Relaxed point defects in Tm2SiO5 (P21/c)

Each is one defect in a periodic cell, named by the atoms that it adds and removes. Nearby atoms may have rearranged, and its site needn't be the most stable one. Unless it was free, the lattice is the bulk crystal's, which may come from another functional.

One interstitial He atom (HeO200Si40Tm80), relaxed in r2SCAN:
321
Lattice="-9.0017 -13.3552 -0.0575 -7.4323 13.3552 -6.4686 12.1403 0 -12.7647" pbc="T T T"
Tm 3.431 10.966 -19.032
O -2.671 0.436 -18.1
O 3.176 6.28 -17.94
Tm 0.125 4.148 -17.772
Tm -0.488 0.812 -17.537
Tm -0.491 7.488 -17.533
O -3.529 2.932 -17.368
O 5.456 9.613 -17.322
O 2.314 3.773 -17.214
O 2.31 10.452 -17.204
O 0.524 -0.805 -16.498
O 0.529 5.876 -16.493
Tm -3.785 0.932 -16.261
O 0.467 -4.28 -16.158
Si -3.249 -2.714 -16.16
O 0.481 2.39 -16.155
Si -3.232 3.96 -16.151
Tm 5.208 7.611 -16.215
O -4.146 -1.386 -16.15
Si 5.753 3.959 -16.102
O 4.86 5.288 -16.093
O 0.477 9.071 -16.145
O -1.635 -2.391 -15.965
O -6.01 1.364 -16.041
O 2.989 1.383 -15.971
Si 2.095 2.712 -15.961
O -1.618 4.28 -15.957
O 2.985 8.061 -15.972
Si 2.092 9.39 -15.953
Tm -6.366 -0.936 -15.904
Tm 2.633 -0.934 -15.854
Tm 2.64 5.742 -15.846
O -1.683 -5.875 -15.625
O -1.674 0.802 -15.614
O -1.673 7.481 -15.614
O -3.469 -3.775 -14.907
O -3.456 2.904 -14.894
O 5.533 2.9 -14.847
O 2.377 -2.933 -14.746
O 2.384 3.738 -14.739
O 2.39 10.413 -14.731
Tm -0.668 -7.489 -14.585
Tm -0.662 -0.812 -14.577
Tm -0.66 5.867 -14.571
Tm -1.281 -4.148 -14.343
Tm -1.272 2.526 -14.327
Tm 7.719 2.526 -14.281
Tm -1.272 9.206 -14.33
O -4.323 0.399 -14.168
O -4.3 7.081 -14.161
O -7.476 -0.434 -14.065
O 4.675 0.396 -14.112
O 4.67 7.072 -14.129
O 1.521 -7.111 -14.027
O 1.523 -0.433 -14.012
O 1.526 6.243 -14.007
O -0.263 -9.215 -13.301
O -0.262 -2.538 -13.295
O -0.259 4.141 -13.286
O -0.26 10.821 -13.287
O 8.748 -2.529 -13.217
Tm -4.582 -4.276 -13.067
Tm -4.573 2.403 -13.058
O -0.305 -5.731 -12.962
Tm 4.429 -4.273 -12.988
O -9.31 0.949 -13.006
Tm 4.42 2.398 -13.006
O 4.075 -8.636 -12.879
Si 4.966 -7.305 -12.885
O -4.927 -1.955 -12.94
O 4.071 -1.958 -12.88
Si -4.031 -0.628 -12.947
Si 4.967 -0.63 -12.89
O -0.311 0.943 -12.947
O 8.692 0.953 -12.887
O -4.911 4.719 -12.927
O 4.072 4.718 -12.89
Si 4.965 6.047 -12.907
Si -4.022 6.051 -12.94
O -0.308 7.624 -12.945
O 2.205 -11.397 -12.766
O -2.421 -7.629 -12.771
Si 1.311 -6.051 -12.771
O 2.203 -4.72 -12.774
O -2.416 -0.947 -12.756
Si -7.696 0.627 -12.811
Si 1.304 0.624 -12.755
O -6.797 1.952 -12.818
O 2.196 1.954 -12.77
Si 1.306 7.302 -12.753
O 2.199 8.632 -12.764
Tm 1.85 -9.086 -12.664
O 6.583 -7.625 -12.695
Tm -7.15 -2.403 -12.697
O 6.582 -0.949 -12.695
Si 10.307 0.633 -12.696
Tm -7.144 4.267 -12.715
O -2.407 5.732 -12.743
Tm 1.849 -2.403 -12.649
Tm 1.851 4.271 -12.642
O -2.47 -4.139 -12.429
O -2.462 2.533 -12.409
O 6.53 2.531 -12.361
O -2.457 9.214 -12.404
O 6.536 -4.139 -12.341
O -4.262 -6.242 -11.719
O -4.25 0.431 -11.692
O -4.247 7.112 -11.685
O 1.618 -7.084 -11.56
O 4.755 -6.245 -11.628
O -7.403 -0.4 -11.59
O 4.747 0.431 -11.637
O 1.601 -0.402 -11.536
O 10.601 -0.398 -11.478
O 1.599 6.275 -11.533
Tm -1.448 -9.217 -11.384
Tm -1.449 -2.532 -11.375
Tm -1.449 4.147 -11.367
Tm -1.446 10.831 -11.367
Tm 7.556 -2.527 -11.305
Tm -2.066 -5.867 -11.162
Tm -11.061 0.819 -11.188
Tm -2.064 0.807 -11.126
Tm 6.935 0.807 -11.072
Tm -2.058 7.486 -11.124
O -5.116 -3.74 -10.968
O -5.109 2.936 -10.963
O -5.125 9.622 -10.964
O 3.89 -3.738 -10.899
O -8.264 -2.906 -10.86
O 3.874 2.932 -10.914
O -8.265 3.783 -10.867
O 0.748 -9.598 -10.819
O 0.744 -2.906 -10.807
O 0.738 3.769 -10.802
O -1.028 -7.48 -10.121
O -10.046 -0.796 -10.144
O -1.047 -0.806 -10.088
O -1.046 5.872 -10.082
O 7.956 -0.801 -10.024
Tm -5.365 -5.747 -9.867
Tm -5.361 0.937 -9.854
O -1.087 -10.97 -9.752
Tm 3.646 -5.738 -9.786
O -1.097 -4.285 -9.774
Tm 3.636 0.932 -9.796
O -10.095 2.4 -9.802
O -5.729 5.301 -9.76
Tm -5.359 7.624 -9.845
O 3.311 -8.062 -9.676
Si -4.818 -2.714 -9.747
Si 4.188 -2.71 -9.68
O -5.714 -1.385 -9.735
O 3.29 -1.383 -9.67
O -1.097 2.392 -9.74
Si -4.825 3.974 -9.749
Si 4.181 3.96 -9.697
O 3.287 5.29 -9.682
O -1.097 9.071 -9.739
Si -4.818 10.648 -9.745
Si 0.531 -10.661 -9.563
O -3.203 -9.084 -9.583
O -7.592 -5.296 -9.613
O 1.417 -5.301 -9.568
Si -8.483 -3.966 -9.605
Si 0.519 -3.973 -9.558
O -3.203 -2.387 -9.565
O -7.583 1.393 -9.617
O 1.412 1.378 -9.559
Si -8.48 2.722 -9.611
O -3.211 4.296 -9.55
O -3.202 10.967 -9.556
Tm 1.098 -7.651 -9.483
O 5.802 -2.389 -9.489
Tm -7.935 -0.934 -9.499
Si 0.519 2.708 -9.548
Tm -7.946 5.756 -9.508
O -7.574 8.083 -9.524
Tm 1.063 -0.944 -9.439
Tm 1.064 5.738 -9.439
O -3.262 -5.888 -9.268
O -12.247 0.806 -9.266
O -3.251 0.799 -9.206
O 5.75 0.802 -9.151
O -3.249 7.484 -9.207
O -5.03 -3.772 -8.487
O -5.04 2.914 -8.491
O -5.029 9.59 -8.488
O 3.974 -3.77 -8.425
O -8.19 -2.935 -8.387
O 3.967 2.906 -8.436
O -8.189 3.753 -8.393
O 0.851 -9.649 -8.341
O 0.796 -2.946 -8.331
O 0.817 3.734 -8.328
Tm -2.193 -7.49 -8.232
Tm -11.231 -0.806 -8.223
Tm -2.232 -0.818 -8.163
Tm -2.232 5.87 -8.164
Tm 6.769 -0.808 -8.104
Tm -2.827 -4.167 -7.965
Tm -11.845 2.53 -7.981
Tm -2.849 -10.824 -7.927
Tm -2.849 2.526 -7.929
Tm -2.845 9.209 -7.925
O -5.879 -6.277 -7.753
O -14.895 0.4 -7.812
O -5.89 0.395 -7.757
O -5.866 7.075 -7.757
O -9.043 -0.431 -7.658
O 3.107 0.402 -7.698
O -9.047 6.24 -7.65
O 0.078 -7.204 -7.63
O -0.046 -0.444 -7.598
O -0.042 6.245 -7.599
O -1.831 -9.201 -6.902
O -1.777 -5.755 -6.863
O -10.83 -2.533 -6.941
O -1.836 -2.547 -6.872
O -10.828 4.139 -6.929
O -1.83 4.139 -6.886
Tm -6.144 2.4 -6.65
Tm -6.148 9.081 -6.654
Tm -6.13 -4.277 -6.643
Tm 2.871 -4.273 -6.585
Si -14.594 -0.623 -6.59
O -10.875 0.95 -6.598
Tm 2.857 2.405 -6.589
O -10.88 7.621 -6.582
O -6.493 -8.633 -6.531
Si -5.604 -7.301 -6.526
Si -0.207 -6.086 -6.46
O -6.492 -1.963 -6.526
O 2.499 -1.954 -6.471
Si -5.599 -0.633 -6.536
Si 3.398 -0.627 -6.478
O -1.879 0.942 -6.54
O -6.491 4.721 -6.528
Si -5.593 6.047 -6.536
O -1.874 7.63 -6.542
O -6.48 11.402 -6.502
Si -9.26 -6.048 -6.404
O -8.359 -4.721 -6.412
O 0.668 -4.748 -6.372
O -12.978 -0.94 -6.403
Si -9.261 0.629 -6.405
O -8.366 1.958 -6.418
Si -9.263 7.304 -6.397
O -8.372 8.634 -6.413
O -3.99 -7.593 -6.285
Tm -8.719 -2.403 -6.294
O -3.984 -0.959 -6.336
O 5.013 -0.949 -6.285
Si -0.265 0.616 -6.344
O 0.633 1.944 -6.348
Tm -8.714 4.278 -6.29
O -3.979 5.726 -6.34
Tm 0.271 -2.429 -6.222
Tm 0.281 4.272 -6.238
O -13.029 2.538 -6.057
O -4.031 -10.808 -6.003
O -3.989 -4.191 -5.976
O -4.034 2.53 -6.007
O -4.035 9.214 -6.005
O -5.866 -6.245 -5.271
O -5.818 0.427 -5.282
O -5.818 7.109 -5.285
O -8.971 -7.076 -5.183
O -0.045 -7.059 -5.165
O -8.969 -0.398 -5.184
O 3.183 0.435 -5.224
O 0.018 -0.421 -5.127
Tm -3.011 -9.188 -4.969
Tm -12.021 -2.527 -5.023
Tm -3.02 4.145 -4.963
Tm -3.018 -2.537 -4.943
He -1.602 -5.304 -4.796
Tm -3.631 0.806 -4.718
Tm -3.633 7.489 -4.722
Tm -3.74 -5.879 -4.627
O -6.681 2.932 -4.557
O -6.677 -10.411 -4.549
O -6.665 -3.743 -4.543
O -9.833 -2.907 -4.457
O -0.855 -2.944 -4.358
O -0.832 3.769 -4.4
O -2.634 -7.463 -3.654
O -2.615 -0.803 -3.667
O -2.621 5.872 -3.681
Tm -6.969 -5.735 -3.427
Tm -6.93 0.931 -3.443
Tm 2.077 0.94 -3.38
Si -6.387 -9.385 -3.325
O -7.289 -8.061 -3.314
Si -6.386 -2.71 -3.323
O -7.287 -1.386 -3.323
O 1.722 -1.377 -3.263
O -2.663 2.386 -3.337
O -9.171 -5.293 -3.207
O -2.688 -4.251 -3.163
Si -10.059 -3.961 -3.199
O -0.15 1.381 -3.156
O -4.774 -9.06 -3.127
Tm -9.514 -7.621 -3.097
O -4.776 -2.382 -3.127
Si -1.049 2.707 -3.147
O -4.773 4.279 -3.144
Si -1.056 -3.948 -3.046
Tm -0.503 -0.925 -3.025
O -4.86 -5.882 -2.76
O -4.819 0.797 -2.796
O -6.603 -10.451 -2.074
O -6.611 -3.768 -2.068
O -9.757 -9.619 -1.986
O -0.702 -2.897 -1.873
Tm -3.809 -7.492 -1.718
Tm -3.798 -0.81 -1.743
Tm -4.406 -4.137 -1.496
O -7.48 -6.275 -1.336
O -1.613 -0.423 -1.186
Tm -7.709 -10.954 -0.23
